Relaxed crystal structures

HfTa3Co2 (Fmm2), relaxed in r2SCAN:
{"group": "Fmm2", "cell": {"a": 5.065, "b": 8.73, "c": 8.555}, "sites": [["Hf", "4a", 0, 0, 0], ["Ta", "4a", 0, 0, 0.3284], ["Ta", "8c", 0, 0.1615, 0.6604], ["Co", "8b", 0.25, 0.25, 0.4092]]}

DyCoSi (Pnma), relaxed in r2SCAN:
{"group": "Pnma", "cell": {"a": 6.93, "b": 4.215, "c": 6.778}, "sites": [["Dy", "4c", -0.0233, 0.25, 0.6887], ["Co", "4c", 0.1484, 0.25, 0.0687], ["Si", "4c", 0.3073, 0.25, 0.3927]]}

Dy6Co2Ga (Immm), relaxed in r2SCAN:
{"group": "Immm", "cell": {"a": 9.319, "b": 9.484, "c": 9.799}, "sites": [["Dy", "8n", 0.285, 0.1835, 0], ["Dy", "8m", 0.3007, 0, 0.3182], ["Dy", "8l", 0, 0.2038, 0.2298], ["Co", "4j", 0.5, 0, 0.111], ["Co", "4g", 0, 0.3795, 0], ["Ga", "2c", 0.5, 0.5, 0], ["Ga", "2a", 0, 0, 0]]}

LaCoAl (P4/nmm), relaxed in r2SCAN:
{"group": "P4/nmm", "origin": 2, "cell": {"a": 3.933, "c": 8.027}, "sites": [["La", "2c", 0.25, 0.25, 0.6795], ["Al", "2a", 0.75, 0.25, 0], ["Co", "2c", 0.25, 0.25, 0.1881]]}

LaCo2Al2 (P4/nmm), relaxed in r2SCAN:
{"group": "P4/nmm", "origin": 2, "cell": {"a": 3.946, "c": 10.881}, "sites": [["La", "2c", 0.25, 0.25, 0.6308], ["Al", "4f", 0.75, 0.25, 0.1338], ["Co", "2c", 0.25, 0.25, 0.2693], ["Co", "2c", 0.25, 0.25, 0.0021]]}

LaCo3Al3 (P4/nmm), relaxed in r2SCAN:
{"group": "P4/nmm", "origin": 2, "cell": {"a": 3.963, "c": 13.742}, "sites": [["La", "2c", 0.25, 0.25, 0.6033], ["Al", "2a", 0.75, 0.25, 0], ["Al", "4f", 0.75, 0.25, 0.2105], ["Co", "2c", 0.25, 0.25, 0.3164], ["Co", "2c", 0.25, 0.25, 0.1059], ["Co", "2c", 0.25, 0.25, 0.896]]}

LaCoAl (C2/m), relaxed in r2SCAN:
{"group": "C2/m", "cell": {"a": 11.428, "b": 4.489, "c": 4.925, "beta": 106.82}, "sites": [["La", "4i", 0.1284, 0, 0.3329], ["Co", "4i", 0.1903, 0, 0.8725], ["Al", "4i", 0.4045, 0, 0.1649]]}

LaCoGa (C2/m), relaxed in r2SCAN:
{"group": "C2/m", "cell": {"a": 11.25, "b": 4.372, "c": 4.992, "beta": 102.31}, "sites": [["La", "4i", 0.1249, 0, 0.3196], ["Co", "4i", 0.1956, 0, 0.8862], ["Ga", "4i", 0.4038, 0, 0.1717]]}

AcCoAl (C2/m), relaxed in r2SCAN:
{"group": "C2/m", "cell": {"a": 11.69, "b": 4.446, "c": 5.367, "beta": 102.04}, "sites": [["Ac", "4i", 0.1225, 0, 0.3165], ["Co", "4i", 0.1957, 0, 0.8669], ["Al", "4i", 0.3869, 0, 0.1522]]}

LaCoBe (P4/nmm), relaxed in r2SCAN:
{"group": "P4/nmm", "origin": 2, "cell": {"a": 3.727, "c": 7.748}, "sites": [["La", "2c", 0.25, 0.25, 0.6935], ["Be", "2a", 0.75, 0.25, 0], ["Co", "2c", 0.25, 0.25, 0.1648]]}

LaCo2Al2 (I4/mmm), relaxed in r2SCAN:
{"group": "I4/mmm", "cell": {"a": 3.951, "c": 21.833}, "sites": [["La", "4e", 0, 0, 0.3155], ["Co", "4e", 0, 0, 0.134], ["Co", "2a", 0, 0, 0], ["Co", "2b", 0, 0, 0.5], ["Al", "8g", 0, 0.5, 0.0666]]}

LaCoAl (C2/m), relaxed in PBEsol:
{"group": "C2/m", "cell": {"a": 11.265, "b": 4.43, "c": 4.875, "beta": 106.92}, "sites": [["La", "4i", 0.1294, 0, 0.3304], ["Co", "4i", 0.1929, 0, 0.8751], ["Al", "4i", 0.4097, 0, 0.1803]]}

LaCoAl (P4/nmm), relaxed in r2SCAN:
{"group": "P4/nmm", "origin": 2, "cell": {"a": 4.391, "c": 6.952}, "sites": [["La", "2c", 0.25, 0.25, 0.6994], ["Co", "2a", 0.75, 0.25, 0], ["Al", "2c", 0.25, 0.25, 0.1655]]}

LaCoAl (Pnma), relaxed in r2SCAN:
{"group": "Pnma", "cell": {"a": 6.878, "b": 4.185, "c": 8.061}, "sites": [["La", "4c", 0.0423, 0.25, 0.6747], ["Al", "4c", 0.123, 0.25, 0.0545], ["Co", "4c", 0.2722, 0.25, 0.3759]]}
